Relaxed point defects in Y5Zr3N8 (R-3m)

Each is one defect in a periodic cell, named by the atoms that it adds and removes. Nearby atoms may have rearranged, and its site needn't be the most stable one. Unless it was free, the lattice is the bulk crystal's, which may come from another functional.

One N vacancy (N31Y20Zr12), relaxed in r2SCAN:
63
Lattice="-6.7187 -3.879 5.5177 0 7.758 5.5177 -6.7187 3.879 -5.5177" pbc="T T T"
Y -3.357 1.938 -2.757
N -11.714 0.995 -1.303
N -8.446 1.006 -1.298
N -4.991 1.006 -1.298
N -1.724 0.995 -1.303
N -10.071 3.82 -1.298
N -3.367 3.82 -1.298
N -8.343 6.811 -1.298
N -5.094 6.811 -1.298
N -6.719 9.647 -1.303
Y -6.719 0.006 0
Y -10.072 5.815 0
Y -3.365 5.815 0
Zr -8.5 2.851 0.056
Zr -4.938 2.851 0.056
Zr -6.719 5.936 0.056
N -10.067 1.946 1.289
N -3.371 1.946 1.289
N -6.719 2.002 1.284
N -8.344 4.817 1.284
N -5.093 4.817 1.284
N -6.719 7.745 1.289
Y -11.707 0.999 2.702
Y -1.73 0.999 2.702
Y -6.719 3.879 2.74
Y -6.719 9.64 2.702
Y -3.361 -1.941 2.761
Y -8.386 0.957 2.779
Y -5.052 0.957 2.779
Y -10.082 3.896 2.779
Y -3.355 3.896 2.779
Y 0 3.881 2.761
Y -8.415 6.784 2.779
Y -5.022 6.784 2.779
N -6.719 -0.003 4.233
N -8.349 2.938 4.217
N -5.088 2.938 4.217
N -10.08 5.82 4.233
N -6.719 5.762 4.217
N -3.357 5.82 4.233
Zr -8.372 -0.959 5.509
Zr -5.065 -0.959 5.509
Zr -6.719 1.947 5.516
Zr -8.392 4.845 5.516
Zr -5.046 4.845 5.516
Zr -11.735 4.867 5.509
Zr -1.702 4.867 5.509
Zr -10.082 7.73 5.509
Zr -3.355 7.73 5.509
N -6.719 -1.887 6.825
N -8.347 0.945 6.817
N -5.09 0.945 6.817
N -10.074 3.935 6.817
N -6.719 3.879 6.795
N -3.364 3.935 6.817
N -11.712 6.762 6.825
N -8.445 6.756 6.817
N -4.992 6.756 6.817
N -1.725 6.762 6.825
Y -8.395 2.911 8.271
Y -5.042 2.911 8.271
Y -6.719 5.815 8.271
Y -6.719 3.879 11.031
